Relaxed structures from a DFT study of In on Se's site in free-standing monolayer 2H-MoSe2

They can include metastable forms and reference structures, such as a clean host or a free molecule. Learned potentials proposed many of the starting structures, and made any amorphous part.

A slab (InMo36Se71, charge +2, net moment 1 μB), relaxed in r2SCAN+rVV10:
108
Lattice="19.822 0 0 -9.911 17.1663 0 0 0 19" pbc="T T F"
Se 0 1.908 7.085
Se 3.298 1.929 7.196
Se 16.526 1.928 7.194
Se -1.666 4.749 7.191
Se 1.668 4.748 7.192
Se 0 7.626 7.241
Se -8.285 16.208 7.198
Se -4.959 16.217 7.237
Se 4.959 16.217 7.238
Se 8.287 16.209 7.197
Se 6.603 1.915 7.255
Se 9.911 1.917 7.267
Se 13.221 1.917 7.254
Se 4.96 4.772 7.255
Se 8.263 4.771 7.273
Se 11.561 4.769 7.273
Se 14.862 4.773 7.256
Se -3.312 7.619 7.254
Se 3.314 7.62 7.256
Se 6.61 7.627 7.272
Se 9.911 7.632 7.278
Se 13.214 7.628 7.272
Se -4.962 10.489 7.268
Se -1.652 10.486 7.256
Se 1.655 10.485 7.255
Se 4.962 10.489 7.268
Se 8.265 10.488 7.273
Se 11.559 10.487 7.273
Se -6.616 13.35 7.258
Se -3.31 13.348 7.256
Se 3.312 13.349 7.256
Se 6.618 13.349 7.258
Se 9.911 13.35 7.254
Se 0 13.354 7.257
Se -1.651 16.217 7.258
Se 1.653 16.216 7.258
Mo 0.001 0.097 8.802
Mo -1.574 2.816 8.793
Mo 1.573 2.815 8.795
Mo 3.263 0.021 8.86
Mo 6.594 0.006 8.908
Mo 9.913 0.007 8.919
Mo 13.228 0.009 8.908
Mo 16.562 0.021 8.859
Mo 4.933 2.865 8.904
Mo 8.249 2.86 8.927
Mo 11.574 2.858 8.927
Mo 14.892 2.864 8.903
Mo -3.288 5.696 8.903
Mo 0.002 5.671 8.858
Mo 3.289 5.696 8.903
Mo 6.605 5.718 8.929
Mo 9.913 5.724 8.936
Mo 13.217 5.72 8.929
Mo -4.951 8.578 8.927
Mo -1.656 8.567 8.907
Mo 1.656 8.566 8.908
Mo 4.955 8.577 8.927
Mo 8.256 8.582 8.936
Mo 11.567 8.581 8.936
Mo -3.303 11.44 8.919
Mo 0.002 11.441 8.914
Mo 3.303 11.442 8.919
Mo 6.616 11.447 8.927
Mo 13.207 11.449 8.927
Mo 9.912 11.455 8.93
Mo -4.966 14.318 8.908
Mo -1.659 14.305 8.914
Mo 1.661 14.303 8.914
Mo 4.969 14.317 8.908
Mo 8.275 14.327 8.905
Mo 11.549 14.324 8.905
Se 3.198 1.906 10.513
Se 16.627 1.906 10.512
Se -1.594 4.673 10.514
Se 1.596 4.672 10.516
Se 0 7.581 10.541
Se -4.996 16.238 10.547
Se 4.997 16.239 10.545
Se -8.312 16.305 10.516
Se 8.314 16.306 10.517
Se 6.578 1.905 10.573
Se 9.911 1.908 10.583
Se 13.247 1.906 10.573
Se 4.937 4.76 10.574
Se 8.256 4.763 10.591
Se 11.568 4.762 10.591
Se 14.885 4.76 10.573
Se -3.29 7.602 10.572
Se 3.292 7.603 10.571
Se 6.6 7.625 10.592
Se 9.911 7.631 10.597
Se 13.225 7.626 10.592
Se -4.954 10.493 10.583
Se -1.646 10.477 10.571
Se 1.649 10.475 10.572
Se 4.954 10.493 10.582
Se 8.262 10.497 10.592
Se 11.562 10.495 10.592
Se -6.619 13.376 10.572
Se -3.315 13.357 10.571
Se 0 13.353 10.57
Se 3.317 13.358 10.572
Se 6.621 13.375 10.571
Se 9.911 13.375 10.578
Se -1.661 16.217 10.57
Se 1.663 16.215 10.569
In 0.007 1.917 11.915

A slab (InMo36Se71, charge +2, net moment 3 μB), relaxed in r2SCAN+rVV10:
108
Lattice="19.822 0 0 -9.911 17.1663 0 0 0 19" pbc="T T F"
Se -0.013 1.901 7.482
Se 3.289 1.931 7.526
Se 16.511 1.911 7.507
Se 1.665 4.742 7.528
Se -1.666 4.792 7.485
Se 14.858 4.771 7.547
Se -3.308 7.636 7.538
Se 0.004 7.626 7.544
Se -4.958 10.489 7.547
Se -1.647 10.495 7.546
Se -6.604 13.345 7.539
Se 9.908 13.344 7.549
Se -3.298 13.352 7.546
Se -8.248 16.188 7.486
Se -4.956 16.216 7.542
Se 8.263 16.207 7.511
Se 6.6 1.917 7.561
Se 9.906 1.912 7.563
Se 13.215 1.918 7.555
Se 4.949 4.765 7.565
Se 8.253 4.772 7.568
Se 11.558 4.768 7.56
Se 3.309 7.617 7.562
Se 6.607 7.623 7.568
Se 9.903 7.625 7.562
Se 13.209 7.632 7.552
Se 1.662 10.487 7.554
Se 4.958 10.484 7.565
Se 8.257 10.487 7.562
Se 11.562 10.485 7.553
Se 6.619 13.347 7.557
Se 0.005 13.354 7.553
Se 3.313 13.354 7.558
Se -1.648 16.222 7.553
Se 1.659 16.217 7.558
Se 4.963 16.216 7.557
Mo -1.637 2.905 9.117
Mo -9.859 17.164 9.12
Mo 3.272 0.014 9.179
Mo 6.6 0.002 9.21
Mo 9.916 0.002 9.218
Mo 13.224 0.013 9.214
Mo 16.549 0.018 9.192
Mo 1.592 2.82 9.158
Mo 4.934 2.859 9.22
Mo 8.252 2.866 9.225
Mo 11.563 2.862 9.221
Mo 14.885 2.864 9.202
Mo -3.299 5.723 9.192
Mo -0.003 5.687 9.18
Mo 3.292 5.703 9.22
Mo 6.597 5.716 9.23
Mo 9.911 5.721 9.225
Mo 13.212 5.728 9.214
Mo -4.952 8.582 9.207
Mo -1.655 8.58 9.2
Mo 1.651 8.574 9.211
Mo 4.957 8.574 9.226
Mo 8.258 8.584 9.226
Mo 11.558 8.58 9.217
Mo -6.607 11.448 9.208
Mo -3.306 11.442 9.205
Mo 0.007 11.441 9.209
Mo 3.308 11.447 9.219
Mo 6.609 11.444 9.223
Mo 9.916 11.44 9.215
Mo -8.256 14.31 9.194
Mo -4.959 14.305 9.199
Mo -1.65 14.312 9.209
Mo 1.656 14.307 9.215
Mo 4.972 14.307 9.215
Mo 8.273 14.321 9.204
Se 16.584 1.919 10.844
Se 1.607 4.713 10.849
Se -1.635 4.754 10.847
Se -0.005 7.604 10.849
Se -8.261 16.235 10.848
Se -4.979 16.221 10.849
Se 8.305 16.268 10.843
Se 3.239 1.893 10.85
Se 6.593 1.902 10.876
Se 9.909 1.907 10.881
Se 13.233 1.917 10.872
Se 4.943 4.76 10.886
Se 8.257 4.769 10.887
Se 11.568 4.769 10.881
Se 14.873 4.773 10.859
Se -3.299 7.624 10.861
Se 3.293 7.618 10.877
Se 6.607 7.626 10.888
Se 9.91 7.629 10.884
Se 13.218 7.634 10.873
Se -4.955 10.491 10.866
Se -1.651 10.487 10.862
Se 1.653 10.484 10.872
Se 4.954 10.489 10.882
Se 8.263 10.495 10.882
Se 11.569 10.491 10.874
Se -6.608 13.359 10.862
Se -3.306 13.353 10.862
Se -0.001 13.351 10.869
Se 3.313 13.359 10.875
Se 6.625 13.363 10.874
Se 9.919 13.355 10.862
Se -1.656 16.216 10.871
Se 1.663 16.216 10.874
Se 4.979 16.226 10.859
In -0.124 1.844 11.518

A slab (InMo36Se71, charge +2, net moment 5 μB), relaxed in r2SCAN+rVV10:
108
Lattice="19.822 0 0 -9.911 17.1663 0 0 0 19" pbc="T T F"
Se 3.323 1.899 7.546
Se 16.501 1.899 7.545
Se -1.654 4.787 7.545
Se 1.656 4.787 7.546
Se -8.243 16.2 7.546
Se 8.245 16.2 7.546
Se 0.001 1.907 7.574
Se 6.611 1.91 7.588
Se 9.912 1.908 7.59
Se 13.212 1.91 7.587
Se 4.957 4.768 7.587
Se 8.261 4.768 7.593
Se 11.562 4.769 7.593
Se 14.867 4.768 7.587
Se -3.307 7.63 7.587
Se 0.001 7.634 7.584
Se 3.309 7.63 7.587
Se 6.609 7.63 7.593
Se 9.912 7.629 7.592
Se 13.214 7.63 7.593
Se -4.956 10.49 7.59
Se -1.652 10.492 7.589
Se 1.654 10.492 7.589
Se 4.957 10.489 7.589
Se 8.26 10.489 7.593
Se 11.564 10.489 7.593
Se -6.608 13.347 7.588
Se -3.302 13.349 7.59
Se 3.304 13.349 7.589
Se 6.61 13.347 7.587
Se 0.001 13.351 7.587
Se 9.912 13.35 7.587
Se -4.951 16.21 7.586
Se -1.649 16.212 7.59
Se 1.65 16.212 7.589
Se 4.952 16.21 7.584
Mo 3.295 0.005 9.234
Mo 6.607 0.002 9.246
Mo 13.216 0.002 9.245
Mo 16.528 0.005 9.233
Mo 1.68 2.876 9.177
Mo 4.947 2.856 9.24
Mo 14.877 2.856 9.239
Mo 18.144 2.876 9.177
Mo -3.294 5.715 9.239
Mo 0.001 5.711 9.233
Mo 3.296 5.715 9.239
Mo -1.653 8.581 9.245
Mo 1.654 8.581 9.245
Mo 0.001 11.446 9.249
Mo -8.26 14.315 9.24
Mo -4.957 14.304 9.246
Mo -1.649 14.304 9.249
Mo 1.651 14.304 9.249
Mo 4.959 14.304 9.246
Mo 8.261 14.315 9.239
Mo 9.912 17.134 9.178
Mo 9.912 0.002 9.251
Mo 8.261 2.859 9.252
Mo 11.562 2.859 9.252
Mo 6.606 5.721 9.252
Mo 9.912 5.724 9.254
Mo 13.217 5.721 9.251
Mo -4.954 8.584 9.252
Mo 4.956 8.584 9.252
Mo 8.262 8.581 9.254
Mo 11.561 8.581 9.254
Mo -6.605 11.443 9.252
Mo -3.305 11.442 9.251
Mo 3.307 11.442 9.25
Mo 6.606 11.443 9.252
Mo 9.912 11.445 9.252
Se 3.271 1.902 10.896
Se 6.599 1.908 10.906
Se 9.912 1.906 10.914
Se 13.225 1.908 10.905
Se 16.553 1.902 10.895
Se -1.63 4.741 10.895
Se 1.631 4.741 10.895
Se 4.949 4.764 10.902
Se 8.259 4.767 10.913
Se 11.565 4.767 10.912
Se 14.874 4.764 10.901
Se -3.299 7.62 10.905
Se 0.001 7.622 10.898
Se 3.301 7.62 10.905
Se 6.606 7.628 10.912
Se 9.912 7.629 10.917
Se 13.217 7.628 10.912
Se -4.954 10.49 10.914
Se -1.651 10.487 10.908
Se 1.653 10.487 10.908
Se 4.956 10.49 10.914
Se 8.26 10.492 10.912
Se 11.564 10.492 10.913
Se -6.612 13.358 10.906
Se -3.305 13.352 10.909
Se 0.001 13.351 10.911
Se 3.307 13.352 10.908
Se 6.614 13.358 10.906
Se 9.912 13.359 10.902
Se -8.271 16.244 10.896
Se -4.961 16.215 10.899
Se -1.653 16.213 10.909
Se 1.655 16.213 10.908
Se 4.962 16.215 10.898
Se 8.272 16.244 10.895
In 0 1.907 11.455

A slab (InMo36Se71, charge +1), relaxed in r2SCAN+rVV10:
108
Lattice="19.822 0 0 -9.911 17.1663 0 0 0 19" pbc="T T F"
Se 0.001 1.907 7.133
Se 3.298 1.93 7.244
Se 16.526 1.931 7.242
Se 1.67 4.75 7.244
Se -1.668 4.751 7.242
Se -8.282 16.206 7.244
Se 8.284 16.207 7.243
Se 6.605 1.917 7.307
Se 9.912 1.914 7.318
Se 13.218 1.918 7.305
Se 4.962 4.771 7.305
Se 8.261 4.771 7.323
Se 11.561 4.772 7.322
Se 14.861 4.772 7.304
Se -3.311 7.622 7.306
Se 0.001 7.626 7.289
Se 3.312 7.621 7.306
Se 6.612 7.629 7.323
Se 9.912 7.629 7.328
Se 13.211 7.629 7.322
Se -4.961 10.487 7.318
Se -1.655 10.487 7.307
Se 1.656 10.487 7.307
Se 4.962 10.486 7.318
Se 8.262 10.487 7.322
Se 11.561 10.487 7.323
Se -6.617 13.348 7.307
Se -3.308 13.35 7.308
Se 3.309 13.35 7.307
Se 6.619 13.348 7.306
Se 9.912 13.344 7.305
Se 0.001 13.351 7.308
Se -4.957 16.214 7.29
Se -1.652 16.217 7.308
Se 1.654 16.217 7.307
Se 4.96 16.214 7.288
Mo 0.001 0.091 8.843
Mo -1.572 2.815 8.842
Mo 1.574 2.815 8.843
Mo 3.263 0.024 8.907
Mo 16.562 0.025 8.906
Mo 0.001 5.673 8.907
Mo 6.595 0.007 8.957
Mo 9.912 0.003 8.968
Mo 13.229 0.008 8.956
Mo 4.929 2.863 8.952
Mo 8.253 2.862 8.976
Mo 11.571 2.862 8.975
Mo 14.894 2.863 8.95
Mo 3.293 5.697 8.952
Mo 6.604 5.719 8.978
Mo 9.912 5.722 8.985
Mo 13.219 5.72 8.977
Mo 16.53 5.698 8.951
Mo -4.953 8.576 8.975
Mo -1.651 8.567 8.956
Mo 1.653 8.567 8.956
Mo 4.954 8.575 8.976
Mo 8.26 8.583 8.985
Mo 11.564 8.583 8.985
Mo -6.612 11.449 8.976
Mo -3.306 11.442 8.968
Mo 0.001 11.438 8.963
Mo 3.307 11.442 8.968
Mo 6.613 11.449 8.975
Mo 9.912 11.449 8.978
Mo -4.968 14.312 8.957
Mo -1.656 14.308 8.963
Mo 1.658 14.308 8.963
Mo 4.97 14.313 8.956
Mo 8.275 14.327 8.951
Mo 11.548 14.327 8.952
Se 3.198 1.906 10.562
Se 6.58 1.907 10.619
Se 9.912 1.906 10.63
Se 13.245 1.907 10.617
Se 16.626 1.907 10.56
Se -1.598 4.676 10.561
Se 1.598 4.676 10.561
Se 4.939 4.758 10.621
Se 8.255 4.764 10.639
Se 11.569 4.764 10.638
Se 14.885 4.758 10.62
Se -3.289 7.604 10.618
Se 0.001 7.58 10.591
Se 3.29 7.604 10.618
Se 6.602 7.626 10.639
Se 9.912 7.629 10.644
Se 13.221 7.626 10.638
Se -4.954 10.491 10.63
Se -1.649 10.477 10.618
Se 1.651 10.477 10.618
Se 4.955 10.491 10.63
Se 8.259 10.497 10.638
Se 11.564 10.497 10.639
Se -6.621 13.376 10.619
Se -3.312 13.359 10.618
Se 0.001 13.351 10.618
Se 3.315 13.359 10.617
Se 6.623 13.376 10.618
Se 9.911 13.371 10.62
Se -4.996 16.236 10.592
Se -1.662 16.217 10.618
Se 1.665 16.217 10.618
Se 4.999 16.237 10.59
Se -8.311 16.305 10.561
Se 8.313 16.305 10.561
In -0.006 1.909 11.867

A slab (InMo36Se71, charge +1, net moment 2 μB), relaxed in r2SCAN+rVV10:
108
Lattice="19.822 0 0 -9.911 17.1663 0 0 0 19" pbc="T T F"
Se -0.013 1.901 7.495
Se 3.289 1.929 7.541
Se 16.51 1.913 7.526
Se 1.663 4.744 7.543
Se -1.668 4.789 7.502
Se -8.251 16.188 7.503
Se 8.265 16.204 7.53
Se 6.599 1.917 7.577
Se 9.908 1.913 7.581
Se 13.215 1.915 7.572
Se 4.951 4.766 7.583
Se 8.254 4.769 7.583
Se 11.556 4.769 7.577
Se 14.859 4.772 7.564
Se -3.31 7.637 7.558
Se 0.005 7.628 7.562
Se 3.308 7.617 7.578
Se 6.606 7.624 7.584
Se 9.906 7.626 7.58
Se 13.209 7.63 7.569
Se -4.956 10.49 7.566
Se -1.649 10.493 7.564
Se 1.659 10.489 7.572
Se 4.96 10.485 7.582
Se 8.258 10.484 7.578
Se 11.56 10.485 7.57
Se -6.604 13.342 7.559
Se 6.616 13.349 7.574
Se 9.91 13.343 7.566
Se -3.3 13.352 7.564
Se 0.006 13.355 7.572
Se 3.312 13.352 7.576
Se -4.954 16.216 7.561
Se -1.649 16.219 7.571
Se 1.657 16.218 7.575
Se 4.965 16.217 7.574
Mo 0.051 0.003 9.137
Mo -1.633 2.9 9.134
Mo 3.269 0.012 9.194
Mo 6.602 0.005 9.226
Mo 9.912 0.003 9.234
Mo 13.224 0.009 9.23
Mo 16.553 0.02 9.208
Mo 1.591 2.82 9.169
Mo 4.932 2.858 9.234
Mo 8.251 2.863 9.24
Mo 11.566 2.865 9.236
Mo 14.881 2.867 9.218
Mo -3.297 5.723 9.208
Mo -0.007 5.687 9.195
Mo 3.29 5.703 9.235
Mo 6.602 5.718 9.243
Mo 9.908 5.721 9.239
Mo 13.212 5.725 9.229
Mo -4.957 8.582 9.224
Mo -1.655 8.579 9.217
Mo 1.654 8.575 9.227
Mo 4.954 8.574 9.24
Mo 8.257 8.581 9.24
Mo 11.562 8.582 9.232
Mo -6.609 11.443 9.225
Mo -3.303 11.444 9.223
Mo 0.003 11.442 9.226
Mo 3.308 11.443 9.234
Mo 6.613 11.445 9.238
Mo 9.913 11.44 9.23
Mo -8.255 14.31 9.21
Mo -4.96 14.304 9.217
Mo -1.652 14.308 9.226
Mo 1.659 14.309 9.231
Mo 4.969 14.309 9.231
Mo 8.274 14.315 9.22
Se 3.236 1.892 10.863
Se 6.591 1.903 10.891
Se 9.911 1.908 10.893
Se 13.232 1.914 10.886
Se 16.58 1.921 10.857
Se 1.605 4.713 10.861
Se -1.635 4.752 10.862
Se 4.945 4.762 10.896
Se 8.257 4.767 10.9
Se 11.566 4.77 10.894
Se 14.873 4.774 10.874
Se -3.301 7.624 10.875
Se -0.002 7.604 10.863
Se 3.293 7.617 10.891
Se 6.605 7.627 10.901
Se 9.912 7.63 10.896
Se 13.217 7.631 10.888
Se -4.954 10.491 10.881
Se -1.651 10.485 10.879
Se 1.651 10.485 10.886
Se 4.957 10.49 10.894
Se 8.263 10.491 10.895
Se 11.566 10.491 10.888
Se -6.609 13.356 10.876
Se -3.308 13.354 10.879
Se 0.001 13.352 10.883
Se 3.312 13.356 10.889
Se 6.623 13.363 10.888
Se 9.92 13.354 10.877
Se -8.262 16.235 10.864
Se -4.978 16.223 10.862
Se -1.657 16.214 10.885
Se 1.66 16.217 10.889
Se 4.982 16.228 10.874
Se 8.306 16.264 10.857
In -0.128 1.843 11.505

A slab (InMo36Se71, charge +1, net moment 4 μB), relaxed in r2SCAN+rVV10:
108
Lattice="19.822 0 0 -9.911 17.1663 0 0 0 19" pbc="T T F"
Se -0.001 1.907 7.574
Se 3.322 1.905 7.562
Se 6.613 1.908 7.601
Se 9.909 1.908 7.606
Se 13.211 1.911 7.6
Se 16.501 1.9 7.555
Se -1.654 4.79 7.556
Se 1.659 4.784 7.562
Se 4.955 4.768 7.601
Se 8.26 4.77 7.608
Se 11.563 4.767 7.608
Se 14.864 4.769 7.6
Se -3.305 7.63 7.601
Se -0.001 7.632 7.599
Se 3.308 7.633 7.601
Se 6.61 7.628 7.608
Se 9.909 7.629 7.61
Se 13.214 7.632 7.608
Se -4.958 10.489 7.607
Se -1.652 10.494 7.604
Se 1.655 10.49 7.604
Se 4.955 10.489 7.607
Se 8.26 10.491 7.608
Se 11.565 10.487 7.608
Se -6.606 13.349 7.601
Se -3.301 13.348 7.604
Se 6.609 13.345 7.6
Se 9.91 13.349 7.6
Se -0.002 13.351 7.605
Se 3.304 13.351 7.603
Se -8.243 16.198 7.558
Se -4.955 16.211 7.599
Se -1.649 16.214 7.604
Se 1.651 16.211 7.603
Se 4.95 16.209 7.598
Se 8.246 16.2 7.557
Mo 3.291 0.009 9.243
Mo 16.528 0.004 9.241
Mo 1.665 2.867 9.191
Mo 14.878 2.856 9.248
Mo 18.151 2.875 9.182
Mo -3.297 5.715 9.25
Mo 0.002 5.707 9.243
Mo 8.259 14.316 9.249
Mo 9.914 17.144 9.184
Mo 6.606 0 9.259
Mo 9.914 0 9.264
Mo 13.215 0.004 9.258
Mo 4.953 2.856 9.252
Mo 8.257 2.862 9.265
Mo 11.562 2.858 9.265
Mo 3.297 5.722 9.251
Mo 6.604 5.719 9.265
Mo 9.914 5.721 9.268
Mo 13.216 5.724 9.264
Mo -4.952 8.581 9.265
Mo -1.653 8.584 9.258
Mo 1.652 8.579 9.259
Mo 4.957 8.581 9.266
Mo 8.259 8.585 9.268
Mo 11.561 8.581 9.268
Mo -6.608 11.447 9.265
Mo -3.306 11.441 9.264
Mo 0.003 11.443 9.263
Mo 3.304 11.446 9.264
Mo 6.606 11.443 9.265
Mo 9.914 11.445 9.264
Mo -8.261 14.312 9.251
Mo -4.954 14.304 9.259
Mo -1.652 14.308 9.263
Mo 1.651 14.303 9.263
Mo 4.961 14.304 9.258
Se 3.271 1.906 10.902
Se 6.599 1.906 10.918
Se 9.91 1.906 10.924
Se 13.227 1.91 10.916
Se 16.557 1.903 10.9
Se -1.63 4.74 10.901
Se 1.634 4.738 10.903
Se 4.946 4.764 10.912
Se 8.258 4.769 10.925
Se 11.567 4.765 10.924
Se 14.874 4.762 10.91
Se -3.297 7.618 10.917
Se -0.001 7.618 10.908
Se 3.3 7.623 10.918
Se 6.607 7.626 10.925
Se 9.909 7.628 10.927
Se 13.218 7.629 10.924
Se -4.957 10.49 10.924
Se -1.651 10.489 10.921
Se 1.654 10.485 10.921
Se 4.953 10.49 10.924
Se 8.26 10.495 10.925
Se 11.564 10.491 10.925
Se -6.612 13.362 10.917
Se -3.305 13.351 10.921
Se -0.001 13.351 10.922
Se 3.308 13.355 10.921
Se 6.615 13.359 10.917
Se 9.909 13.361 10.911
Se -8.273 16.243 10.901
Se -4.967 16.218 10.907
Se -1.654 16.216 10.921
Se 1.657 16.212 10.921
Se 4.964 16.217 10.907
Se 8.276 16.248 10.9
In 0.002 1.906 11.445

A slab (InMo36Se71, net moment 1 μB), relaxed in r2SCAN+rVV10:
108
Lattice="19.822 0 0 -9.911 17.1663 0 0 0 19" pbc="T T F"
Se 0.016 1.897 7.255
Se 3.307 1.916 7.343
Se 1.669 4.791 7.319
Se -8.263 16.203 7.342
Se 8.248 16.185 7.319
Se 6.609 1.913 7.404
Se 9.914 1.912 7.42
Se 13.222 1.915 7.409
Se 16.535 1.923 7.355
Se -1.658 4.747 7.354
Se 4.964 4.773 7.394
Se 8.266 4.769 7.42
Se 11.568 4.768 7.426
Se 14.87 4.766 7.41
Se -3.307 7.619 7.409
Se -0.003 7.639 7.383
Se 3.312 7.637 7.393
Se 6.614 7.63 7.413
Se 9.917 7.626 7.426
Se 13.217 7.624 7.426
Se -4.958 10.485 7.42
Se -1.658 10.493 7.407
Se 1.65 10.495 7.4
Se 4.957 10.489 7.407
Se 8.262 10.484 7.413
Se 11.566 10.484 7.42
Se -6.611 13.346 7.404
Se 6.604 13.34 7.393
Se 9.911 13.34 7.393
Se -3.308 13.351 7.411
Se -0.005 13.355 7.408
Se 3.299 13.351 7.4
Se -4.958 16.214 7.393
Se -1.654 16.216 7.411
Se 1.647 16.217 7.407
Se 4.947 16.211 7.384
Mo 19.77 0.035 8.925
Mo 1.59 2.89 8.927
Mo 3.274 0.017 9.016
Mo 16.545 0.005 9.007
Mo -1.553 2.807 8.96
Mo 4.935 2.867 9.039
Mo 0.008 5.697 9.006
Mo 3.294 5.715 9.034
Mo 1.652 8.579 9.048
Mo 4.96 14.307 9.048
Mo 8.26 14.316 9.034
Mo 11.548 14.319 9.039
Mo 6.595 0.005 9.059
Mo 9.91 0.001 9.071
Mo 13.222 0.002 9.056
Mo 8.254 2.861 9.074
Mo 11.573 2.859 9.078
Mo 14.898 2.857 9.054
Mo -3.285 5.697 9.054
Mo 6.605 5.722 9.068
Mo 9.915 5.719 9.083
Mo 13.226 5.715 9.081
Mo -4.949 8.575 9.077
Mo -1.65 8.576 9.055
Mo 4.955 8.582 9.064
Mo 8.26 8.582 9.077
Mo 11.567 8.581 9.083
Mo -6.61 11.448 9.074
Mo -3.306 11.444 9.07
Mo -0.002 11.443 9.062
Mo 3.303 11.444 9.06
Mo 6.608 11.445 9.064
Mo 9.91 11.445 9.068
Mo -4.966 14.312 9.059
Mo -1.657 14.308 9.067
Mo 1.652 14.307 9.062
Se 3.197 1.927 10.647
Se -8.328 16.293 10.648
Se 6.575 1.911 10.715
Se 9.911 1.905 10.731
Se 13.247 1.902 10.719
Se 16.628 1.892 10.664
Se -1.583 4.684 10.665
Se 1.611 4.719 10.669
Se 4.934 4.763 10.705
Se 8.251 4.766 10.733
Se 11.572 4.762 10.739
Se 14.894 4.752 10.722
Se -3.283 7.604 10.718
Se 0.003 7.597 10.688
Se 3.293 7.613 10.706
Se 6.6 7.628 10.728
Se 9.911 7.629 10.739
Se 13.224 7.624 10.739
Se -4.954 10.491 10.73
Se -1.649 10.482 10.719
Se 1.651 10.482 10.713
Se 4.953 10.492 10.72
Se 8.257 10.497 10.728
Se 11.561 10.498 10.733
Se -6.626 13.377 10.714
Se -3.315 13.359 10.722
Se -0.001 13.352 10.719
Se 3.311 13.356 10.713
Se 6.617 13.369 10.706
Se 9.905 13.372 10.704
Se -4.994 16.234 10.697
Se -1.664 16.218 10.722
Se 1.661 16.214 10.719
Se 4.986 16.226 10.689
Se 8.284 16.271 10.669
In 0.049 1.881 11.745

A slab (InMo36Se71, net moment 3 μB), relaxed in r2SCAN+rVV10:
108
Lattice="19.822 0 0 -9.911 17.1663 0 0 0 19" pbc="T T F"
Se 0.001 1.907 7.584
Se 3.321 1.904 7.571
Se 6.61 1.908 7.608
Se 9.91 1.908 7.61
Se 13.212 1.908 7.603
Se 16.503 1.904 7.566
Se -1.656 4.785 7.566
Se 1.658 4.783 7.57
Se 4.956 4.768 7.61
Se 8.259 4.768 7.611
Se 11.562 4.768 7.608
Se 14.866 4.769 7.604
Se -3.306 7.632 7.603
Se 0.001 7.63 7.605
Se 3.307 7.63 7.606
Se 6.607 7.629 7.611
Se 9.911 7.629 7.611
Se 13.214 7.63 7.608
Se -4.956 10.49 7.61
Se -1.652 10.492 7.605
Se 1.653 10.491 7.606
Se 4.957 10.489 7.61
Se 8.26 10.489 7.61
Se 11.563 10.49 7.61
Se -6.607 13.348 7.607
Se 3.304 13.35 7.605
Se 6.609 13.348 7.605
Se -3.303 13.351 7.607
Se 0 13.351 7.607
Se 9.912 13.351 7.608
Se -8.247 16.2 7.571
Se -4.955 16.212 7.608
Se -1.651 16.212 7.607
Se 1.651 16.212 7.605
Se 4.956 16.211 7.604
Se 8.251 16.2 7.568
Mo 16.534 0.008 9.247
Mo 1.665 2.868 9.198
Mo 18.158 2.869 9.194
Mo -0.001 5.706 9.249
Mo 9.911 17.152 9.197
Mo 3.291 0.008 9.252
Mo 6.608 0.001 9.264
Mo 9.912 -0.001 9.265
Mo 13.215 0.001 9.26
Mo 4.95 2.857 9.259
Mo 8.258 2.86 9.268
Mo 11.565 2.861 9.265
Mo 14.872 2.857 9.253
Mo -3.297 5.72 9.253
Mo 3.297 5.719 9.258
Mo 6.607 5.721 9.267
Mo 9.911 5.721 9.267
Mo 13.215 5.722 9.263
Mo -4.955 8.581 9.265
Mo -1.653 8.582 9.261
Mo 1.654 8.582 9.262
Mo 4.955 8.581 9.268
Mo 8.259 8.583 9.268
Mo 11.564 8.583 9.267
Mo -6.608 11.445 9.267
Mo -3.303 11.444 9.265
Mo 0.001 11.443 9.263
Mo 3.304 11.444 9.265
Mo 6.609 11.445 9.267
Mo 9.911 11.444 9.266
Mo -8.258 14.312 9.257
Mo -4.957 14.304 9.264
Mo -1.652 14.305 9.265
Mo 1.654 14.305 9.263
Mo 4.958 14.304 9.261
Mo 8.26 14.312 9.256
Se 3.27 1.905 10.911
Se 6.6 1.907 10.922
Se 9.913 1.906 10.922
Se 13.224 1.907 10.917
Se 16.551 1.906 10.905
Se -1.634 4.741 10.906
Se 1.632 4.741 10.908
Se 4.95 4.766 10.917
Se 8.259 4.767 10.925
Se 11.565 4.767 10.923
Se 14.873 4.765 10.911
Se -3.299 7.622 10.918
Se 0 7.618 10.909
Se 3.299 7.623 10.92
Se 6.606 7.628 10.925
Se 9.912 7.629 10.924
Se 13.217 7.627 10.922
Se -4.954 10.49 10.922
Se -1.65 10.488 10.921
Se 1.652 10.488 10.921
Se 4.955 10.491 10.923
Se 8.26 10.492 10.924
Se 11.563 10.491 10.924
Se -6.611 13.357 10.921
Se -3.304 13.352 10.922
Se 0.001 13.351 10.92
Se 3.307 13.353 10.92
Se 6.612 13.359 10.919
Se 9.911 13.358 10.915
Se -8.274 16.243 10.909
Se -4.964 16.217 10.912
Se -1.652 16.212 10.922
Se 1.656 16.213 10.92
Se 4.967 16.218 10.907
Se 8.274 16.243 10.907
In -0.001 1.909 11.434
